Relaxed point defects in Zn8TeSe7 (F-43m)

Each is one defect in a periodic cell, named by the atoms that it adds and removes. Nearby atoms may have rearranged, and its site needn't be the most stable one. Unless it was free, the lattice is the bulk crystal's, which may come from another functional.

Zn in place of one Te atom (Se28Te3Zn33, charge -2), loosely relaxed in r2SCAN:
64
Lattice="0 11.4507 0 -11.4507 0 0 0 0 11.4507" pbc="T T T"
Te -5.792 5.654 0
Se -0.019 5.715 0.002
Se -5.735 11.434 0.002
Zn -10.22 1.231 0.095
Se -2.955 2.962 0.09
Se -8.491 8.494 0.09
Zn -4.3 1.391 1.441
Zn -10.058 7.145 1.444
Zn -1.578 9.865 1.407
Zn -7.263 4.186 1.526
Zn -1.424 4.289 1.524
Zn -4.332 7.121 1.521
Zn -7.162 10.027 1.522
Se -8.705 0.023 2.726
Se -11.425 2.745 2.724
Se -5.762 2.817 2.887
Se -8.632 5.686 2.891
Se -2.891 5.723 2.924
Se -5.729 8.563 2.926
Se -0.036 8.568 2.872
Se -2.879 11.413 2.87
Zn -7.315 1.384 4.176
Zn -1.381 1.439 4.225
Zn -10.069 4.134 4.177
Zn -10.013 10.071 4.228
Zn -4.314 4.249 4.31
Zn -7.201 7.137 4.311
Zn -1.493 7.229 4.276
Zn -4.219 9.961 4.275
Te -5.721 0.01 5.725
Se -8.621 2.829 5.71
Se -2.849 2.825 5.702
Te -11.442 5.73 5.727
Se -5.732 5.719 5.723
Se -8.625 8.603 5.702
Se -0.01 11.443 5.733
Se -2.841 8.61 5.79
Zn -7.176 4.275 7.108
Zn -10.034 1.416 7.181
Zn -1.5 4.243 7.174
Zn -4.294 7.16 7.154
Zn -7.208 9.954 7.175
Zn -4.13 1.407 7.254
Zn -10.045 7.324 7.255
Zn -1.402 10.047 7.267
Se -5.67 2.874 8.517
Se -8.576 5.784 8.516
Se -0.003 2.92 8.562
Se -2.853 5.741 8.577
Se -5.71 8.601 8.579
Se -8.533 11.446 8.564
Se -2.738 0.056 8.737
Se -11.394 8.715 8.741
Zn -7.077 1.444 9.934
Zn -4.237 4.264 9.937
Zn -10.006 4.376 9.934
Zn -7.184 7.212 9.939
Zn -1.404 7.209 10.015
Zn -4.24 10.048 10.018
Zn -1.083 1.764 10.531
Zn -9.689 10.37 10.541
Se -8.532 2.92 11.294
Zn -0.415 11.043 11.305
Se -3.013 8.436 11.448

Zn in place of one Te atom (Se28Te3Zn33, charge -4), loosely relaxed in r2SCAN:
64
Lattice="0 11.4507 0 -11.4507 0 0 0 0 11.4507" pbc="T T T"
Se -0.007 5.719 0.006
Se -5.737 11.447 0.004
Se -8.649 2.805 0.076
Se -2.948 2.91 0.065
Se -8.555 8.518 0.055
Zn -0.662 10.797 0.717
Zn -7.236 4.214 1.419
Zn -4.171 7.283 1.382
Zn -7.165 10.019 1.446
Zn -4.289 1.412 1.506
Zn -1.434 4.291 1.452
Zn -10.037 7.168 1.503
Zn -10.453 0.985 1.577
Se -0.009 8.698 2.756
Se -2.757 11.441 2.756
Se -5.749 2.889 2.886
Se -0.038 2.893 2.929
Se -8.563 5.705 2.884
Se -2.87 5.762 2.864
Se -5.692 8.585 2.862
Se -8.558 11.405 2.935
Zn -1.397 7.308 4.143
Zn -4.146 10.056 4.145
Zn -1.493 1.411 4.277
Zn -7.224 1.488 4.251
Zn -9.964 4.233 4.251
Zn -4.279 4.309 4.284
Zn -7.143 7.173 4.282
Zn -10.045 9.957 4.285
Se -0.008 0 5.736
Se -2.875 2.882 5.738
Se -5.736 5.718 5.73
Te -0.021 5.747 5.695
Se -8.57 8.577 5.739
Se -2.863 8.59 5.69
Te -5.709 11.435 5.695
Se -8.608 2.846 5.759
Zn -4.284 7.17 7.14
Zn -4.257 1.489 7.215
Zn -1.404 4.206 7.232
Zn -7.171 4.285 7.162
Zn -9.965 7.196 7.216
Zn -7.244 10.049 7.235
Zn -1.442 10.019 7.167
Zn -10.036 1.419 7.251
Se -5.768 2.84 8.602
Se -8.616 5.685 8.604
Se -2.884 5.696 8.551
Se -0.053 8.511 8.552
Se -5.759 8.566 8.556
Se -2.946 11.403 8.556
Se -0.067 2.79 8.653
Se -8.663 11.387 8.655
Zn -7.271 1.406 10.042
Zn -10.053 4.183 10.045
Zn -4.255 4.229 9.951
Zn -7.23 7.198 9.956
Zn -1.507 7.16 10.029
Zn -4.296 9.945 10.03
Zn -1.691 0.903 10.585
Zn -10.562 9.79 10.57
Zn -10.756 0.723 10.659
Te -5.721 5.731 11.447
Se -2.782 8.672 11.447

Zn in place of one Te atom (Se28Te3Zn33, charge -3, atomic moments summing to 0.5 μB), loosely relaxed in r2SCAN:
64
Lattice="0 11.4507 0 -11.4507 0 0 0 0 11.4507" pbc="T T T"
Se -8.455 3 0.033
Se -0.008 5.72 0.009
Se -5.734 11.447 0.009
Se -2.973 2.932 0.084
Se -8.524 8.482 0.084
Zn -1.097 10.358 0.422
Zn -9.96 1.494 1.361
Zn -4.3 1.413 1.518
Zn -7.119 4.338 1.52
Zn -1.418 4.292 1.451
Zn -10.043 7.156 1.518
Zn -4.165 7.291 1.479
Zn -7.164 10.037 1.45
Se -0.039 8.708 2.718
Se -2.747 11.416 2.718
Se -8.595 0.018 2.878
Se -11.437 2.859 2.877
Se -5.738 2.877 2.928
Se -8.58 5.718 2.928
Se -2.843 5.759 2.885
Se -5.696 8.613 2.885
Zn -1.461 1.375 4.239
Zn -1.386 7.315 4.175
Zn -10.079 9.994 4.239
Zn -4.139 10.067 4.175
Zn -7.243 1.48 4.278
Zn -9.973 4.21 4.278
Zn -4.262 4.309 4.313
Zn -7.145 7.193 4.312
Se -2.842 2.851 5.715
Se -5.738 5.717 5.732
Te -0.025 5.721 5.717
Se -8.603 8.613 5.715
Se -2.856 8.599 5.71
Te -5.731 11.429 5.717
Se -0.013 11.442 5.739
Se -8.635 2.818 5.8
Zn -4.29 7.165 7.133
Zn -4.256 1.492 7.181
Zn -7.176 4.28 7.16
Zn -9.964 7.199 7.181
Zn -1.439 10.017 7.178
Zn -10.071 1.386 7.301
Zn -1.391 4.142 7.263
Zn -7.312 10.064 7.262
Se -2.882 5.668 8.531
Se -5.787 8.573 8.531
Se -5.762 2.834 8.589
Se -8.621 5.694 8.59
Se -0.032 8.508 8.551
Se -2.948 11.424 8.551
Se -0.09 2.727 8.755
Se -8.729 11.365 8.754
Zn -4.267 4.231 9.94
Zn -7.224 7.189 9.941
Zn -7.241 1.392 10.035
Zn -10.061 4.214 10.035
Zn -1.479 7.103 9.968
Zn -4.353 9.977 9.967
Zn -1.752 1.024 10.539
Zn -10.431 9.703 10.54
Zn -10.953 0.502 11.007
Te -5.66 5.794 11.448
Se -2.857 8.599 11.351

One interstitial Zn atom (Se56Te8Zn65, charge +2), relaxed in r2SCAN:
129
Lattice="-11.4507 0 11.4507 0 11.4507 11.4507 -11.4507 11.4507 0" pbc="T T T"
Se -8.591 8.591 -0.001
Se -11.439 8.61 2.831
Se -2.87 0.027 2.851
Se -5.724 2.87 2.857
Se -0.021 2.874 2.852
Se -8.579 5.736 2.859
Se -5.734 8.582 2.858
Zn -4.306 4.307 4.278
Zn -7.153 7.154 4.295
Zn -10.032 10.035 4.301
Zn -12.886 12.889 4.287
Se -8.585 2.86 5.733
Se -2.871 2.876 5.7
Se -5.729 5.73 5.717
Se -14.344 8.61 5.737
Se -8.594 8.597 5.706
Se -2.861 8.586 5.734
Se -11.462 11.465 5.716
Zn -7.152 4.305 7.124
Zn -4.307 7.152 7.126
Zn -12.874 10.034 7.146
Zn -10.032 12.878 7.143
Zn -9.981 7.236 7.195
Zn -7.235 9.982 7.196
Zn -15.688 12.949 7.173
Zn -12.946 15.691 7.176
Se -8.586 0.004 8.587
Se -11.443 2.861 8.589
Se -5.745 2.853 8.569
Se -14.316 5.737 8.597
Se -8.609 5.717 8.566
Se -2.852 5.747 8.572
Se -17.177 8.591 8.586
Se -11.469 8.597 8.584
Se -5.716 8.612 8.567
Se -0.002 8.587 8.588
Se -14.347 11.443 8.569
Se -2.861 11.443 8.59
Se -8.595 11.474 8.583
Se -11.44 14.348 8.57
Se -5.733 14.319 8.596
Zn -7.368 7.367 9.81
Zn -12.826 12.824 9.816
Zn -15.698 15.697 9.844
Zn -9.981 9.984 9.944
Zn -10.052 4.306 10.022
Zn -12.88 7.154 10.023
Zn -15.751 9.993 10.025
Zn -4.306 10.05 10.024
Zn -18.613 12.867 10.01
Zn -7.153 12.882 10.023
Zn -9.994 15.751 10.026
Zn -12.867 18.612 10.012
Se -8.604 2.854 11.427
Te -17.179 5.729 11.448
Se -11.459 5.73 11.448
Te -5.792 5.794 11.378
Se -14.318 8.582 11.442
Se -2.851 8.605 11.431
Se -17.191 11.434 11.437
Se -5.728 11.461 11.448
Se -8.58 14.32 11.443
Se -11.434 17.191 11.439
Se -14.319 2.87 11.451
Se -8.609 8.613 11.461
Te -11.454 11.455 11.473
Se -14.306 14.306 11.471
Zn -12.898 4.306 12.87
Zn -15.693 7.203 12.933
Zn -10.05 7.153 12.869
Zn -12.936 9.924 12.931
Zn -18.602 9.993 12.876
Zn -7.15 10.049 12.872
Zn -15.732 12.702 12.895
Zn -21.45 12.948 12.934
Zn -9.924 12.934 12.93
Zn -4.306 12.898 12.868
Zn -18.777 15.7 12.921
Zn -15.734 15.738 12.896
Zn -12.703 15.729 12.896
Zn -7.204 15.692 12.935
Zn -9.994 18.601 12.877
Zn -15.697 18.777 12.926
Zn -12.947 21.45 12.935
Se -14.319 5.727 14.307
Se -8.6 5.747 14.321
Se -11.442 8.588 14.315
Se -5.74 8.605 14.323
Se -20.058 11.443 14.28
Se -14.284 11.418 14.345
Se -8.585 11.443 14.316
Se -17.158 14.306 14.322
Se -11.416 14.284 14.345
Se -14.301 17.16 14.327
Zn -12.946 7.208 15.68
Zn -15.697 9.925 15.693
Zn -10.018 10.018 15.748
Zn -7.206 12.945 15.679
Zn -21.448 15.691 15.677
Zn -9.923 15.696 15.69
Zn -15.685 21.452 15.676
Zn -18.807 12.828 15.798
Zn -12.855 12.853 15.773
Zn -18.611 18.614 15.756
Zn -12.82 18.814 15.807
Zn -15.731 15.732 15.924
Te -11.453 5.737 17.171
Se -8.585 8.588 17.171
Se -11.44 11.44 17.187
Te -17.156 11.454 17.174
Te -5.733 11.454 17.171
Se -20.056 14.348 17.186
Se -14.284 14.284 17.21
Se -17.188 17.192 17.195
Te -11.452 17.155 17.175
Zn -12.878 10.017 18.609
Zn -10.019 12.876 18.607
Zn -18.601 15.75 18.634
Zn -15.748 18.602 18.633
Zn -15.697 12.934 18.701
Zn -12.938 15.694 18.703
Zn -21.415 18.662 18.659
Zn -18.662 21.414 18.66
Se -20.041 17.179 20.037
Zn -12.947 12.946 21.417
Zn -15.693 15.694 21.423
Zn -18.66 18.659 21.417
Zn -21.416 21.416 21.413
Te -11.454 11.455 22.889

One Se vacancy (Se55Te8Zn64, charge +2), relaxed in r2SCAN:
127
Lattice="-11.4507 0 11.4507 0 11.4507 11.4507 -11.4507 11.4507 0" pbc="T T T"
Se -2.875 2.866 0.009
Se -8.65 11.414 2.811
Se -2.873 0.009 2.867
Se -5.728 2.864 2.863
Se -0.052 2.864 2.861
Se -8.591 5.733 2.863
Se -2.875 5.718 2.86
Se -5.741 8.565 2.866
Zn -4.31 4.293 4.296
Zn -7.173 7.137 4.313
Zn -10.064 9.982 4.314
Zn -12.9 12.86 4.315
Se -8.591 2.863 5.731
Se -2.874 2.859 5.718
Te -11.443 5.732 5.733
Se -5.734 5.727 5.726
Te -0.032 5.739 5.742
Se -14.316 8.592 5.733
Se -8.585 8.601 5.727
Se -2.873 8.59 5.731
Se -11.454 11.447 5.731
Se -8.647 14.363 5.763
Zn -7.172 4.31 7.138
Zn -4.31 7.147 7.148
Zn -9.959 7.22 7.223
Zn -12.875 10.015 7.161
Zn -7.197 9.962 7.214
Zn -15.69 12.927 7.199
Zn -10.063 12.862 7.194
Zn -12.963 15.681 7.208
Se -5.742 2.865 8.563
Se -14.318 5.735 8.592
Se -8.584 5.729 8.599
Se -2.875 5.732 8.592
Se -11.457 8.588 8.59
Se -5.721 8.588 8.59
Se -0.02 8.587 8.587
Se -14.317 11.444 8.585
Se -2.873 11.446 8.586
Se -8.585 11.451 8.578
Se -11.45 14.331 8.585
Se -5.738 14.312 8.614
Se -8.599 17.175 8.587
Zn -12.899 12.918 9.923
Zn -15.701 15.661 9.909
Zn -10.062 4.315 9.984
Zn -12.877 7.158 10.019
Zn -7.193 7.208 9.967
Zn -15.738 9.986 9.987
Zn -9.959 9.952 9.957
Zn -4.31 10.027 10.029
Zn -18.594 12.886 9.965
Zn -7.173 12.863 10.039
Zn -10.019 15.745 10.032
Zn -12.886 18.601 10.024
Se -8.649 2.813 11.414
Se -11.453 5.731 11.447
Se -14.319 8.588 11.444
Se -8.584 8.578 11.45
Se -2.876 8.585 11.445
Se -17.204 11.428 11.429
Te -11.443 11.443 11.445
Te -0.034 11.433 11.435
Se -14.279 14.334 11.427
Se -8.592 14.314 11.446
Se -11.456 17.178 11.45
Se -5.734 11.452 11.451
Te -17.128 17.148 11.478
Te -5.733 17.176 11.452
Se -8.6 20.039 11.451
Zn -15.349 12.489 12.49
Zn -19.079 16.028 12.598
Zn -12.904 4.314 12.862
Zn -15.689 7.198 12.93
Zn -10.062 7.192 12.862
Zn -12.899 9.921 12.922
Zn -18.594 9.959 12.888
Zn -7.173 10.037 12.865
Zn -21.512 12.939 12.941
Zn -9.95 12.925 12.928
Zn -4.311 12.88 12.882
Zn -12.814 15.73 12.897
Zn -7.215 15.684 12.942
Zn -10.021 18.594 12.881
Zn -12.964 21.417 12.945
Zn -15.702 18.716 12.964
Se -11.448 8.585 14.331
Se -5.74 8.615 14.312
Se -14.278 11.428 14.335
Se -8.591 11.447 14.314
Se -11.428 14.314 14.316
Se -14.281 17.2 14.294
Se -11.452 20.043 14.297
Se -8.647 5.764 14.363
Zn -12.959 7.203 15.684
Zn -15.701 9.908 15.666
Zn -10.018 10.03 15.747
Zn -12.816 12.894 15.733
Zn -7.213 12.938 15.687
Zn -21.51 15.683 15.686
Zn -9.949 15.699 15.701
Zn -18.593 18.661 15.739
Zn -12.9 18.701 15.708
Zn -15.689 21.427 15.699
Zn -19.086 12.587 16.037
Zn -15.353 16.133 16.135
Se -8.598 8.587 17.174
Te -5.734 11.449 17.178
Te -17.131 11.476 17.152
Se -11.455 11.45 17.178
Se -14.279 14.293 17.202
Se -17.203 17.199 17.2
Zn -12.886 10.022 18.603
Zn -10.019 12.879 18.596
Zn -15.737 18.638 18.638
Zn -15.701 12.96 18.718
Zn -18.593 15.736 18.667
Zn -12.899 15.707 18.706
Zn -21.428 18.664 18.666
Zn -18.671 21.417 18.659
Se -8.598 11.453 20.04
Se -11.449 14.298 20.043
Se -17.186 20.039 20.038
Zn -12.96 12.942 21.421
Zn -15.688 15.697 21.43
Zn -18.67 18.655 21.419
Zn -21.429 21.408 21.41

One Zn vacancy (Se56Te8Zn63, charge -2), relaxed in r2SCAN:
127
Lattice="-11.4507 0 11.4507 0 11.4507 11.4507 -11.4507 11.4507 0" pbc="T T T"
Te -0.001 0.001 0
Se -2.862 2.863 0.01
Se -8.592 8.59 0.015
Se -2.864 0.015 2.859
Se -5.721 2.866 2.859
Se -0.001 2.864 2.866
Se -8.585 5.731 2.859
Se -11.437 8.588 2.859
Se -8.589 11.451 2.868
Zn -4.289 4.293 4.29
Zn -7.156 7.16 4.291
Zn -10.037 10.027 4.297
Zn -12.872 12.864 4.296
Se -8.587 2.863 5.727
Se -2.862 2.861 5.721
Se -5.726 5.727 5.724
Se -8.591 8.591 5.722
Se -11.449 11.455 5.73
Se -8.589 14.314 5.734
Zn -12.947 9.953 7.065
Zn -10.022 12.878 7.141
Zn -7.158 4.292 7.159
Zn -9.999 7.21 7.21
Zn -4.295 7.155 7.152
Zn -7.216 9.972 7.209
Zn -15.69 12.903 7.211
Zn -12.929 15.684 7.209
Se -8.592 0.016 8.589
Se -11.437 2.863 8.587
Se -5.73 2.86 8.59
Se -8.593 5.724 8.589
Se -2.859 5.735 8.59
Se -11.479 8.583 8.581
Se -5.718 8.594 8.59
Se -14.322 11.424 8.581
Se -8.591 11.459 8.594
Se -11.445 14.312 8.594
Zn -9.987 9.94 9.941
Zn -12.96 12.911 9.941
Zn -10.033 4.293 10.031
Zn -12.945 7.063 9.955
Zn -7.215 7.208 9.971
Zn -15.839 9.961 9.962
Zn -4.288 10.032 10.03
Zn -18.609 12.868 10.032
Zn -7.131 12.898 10.005
Zn -15.692 15.685 9.971
Zn -10.003 15.767 10.005
Zn -12.869 18.613 10.031
Se -14.317 8.588 11.42
Te -11.453 11.448 11.445
Se -8.583 14.32 11.441
Se -8.588 2.866 11.452
Se -11.449 5.73 11.453
Se -8.589 8.597 11.456
Se -2.862 8.59 11.453
Se -17.176 11.458 11.458
Se -5.727 11.455 11.453
Se -14.307 14.312 11.456
Te -17.172 17.18 11.458
Se -11.448 17.175 11.452
Zn -12.869 4.292 12.868
Zn -10.02 7.14 12.877
Zn -15.684 7.217 12.902
Zn -12.958 9.94 12.914
Zn -18.61 10.031 12.87
Zn -7.132 10.007 12.897
Zn -21.416 12.934 12.938
Zn -15.759 12.88 12.88
Zn -9.959 12.938 12.931
Zn -4.284 12.879 12.878
Zn -7.187 15.712 12.915
Zn -12.892 15.765 12.896
Zn -10.022 18.614 12.879
Zn -18.664 15.686 12.955
Zn -15.686 18.664 12.976
Zn -12.933 21.418 12.955
Se -14.31 5.726 14.308
Se -8.588 5.737 14.314
Se -17.178 8.594 14.309
Se -11.441 8.597 14.309
Se -8.585 11.45 14.311
Se -14.304 11.461 14.309
Se -17.167 14.314 14.314
Se -11.452 14.315 14.31
Se -14.313 17.172 14.333
Se -17.179 20.039 14.334
Zn -12.925 7.21 15.683
Zn -15.69 9.975 15.684
Zn -7.191 12.921 15.705
Zn -18.663 12.95 15.689
Zn -21.399 15.687 15.688
Zn -9.976 15.706 15.704
Zn -12.991 18.737 15.735
Zn -15.61 21.358 15.737
Zn -10 10.008 15.766
Zn -12.889 12.898 15.766
Zn -15.828 15.812 15.815
Zn -18.538 18.522 15.815
Se -14.309 8.594 17.18
Te -17.168 11.462 17.183
Se -11.445 11.455 17.172
Se -14.308 14.336 17.171
Te -22.892 17.183 17.181
Se -17.102 17.246 17.249
Te -11.481 17.18 17.176
Se -20.016 20.044 17.174
Se -14.373 19.974 17.224
Te -17.171 22.869 17.177
Zn -18.537 15.813 18.523
Zn -12.868 10.032 18.611
Zn -10.02 12.879 18.615
Zn -15.682 12.981 18.666
Zn -12.987 15.74 18.743
Zn -21.372 18.667 18.664
Zn -18.612 21.364 18.744
Se -11.447 8.591 20.038
Se -14.312 11.456 20.038
Se -17.179 14.337 20.039
Se -20.018 17.174 20.039
Se -14.381 17.234 19.966
Se -17.127 19.98 19.982
Zn -12.93 12.952 21.419
Zn -15.607 15.74 21.358
Zn -18.616 18.74 21.362
Zn -21.4 21.42 21.421
Te -17.167 17.186 22.866
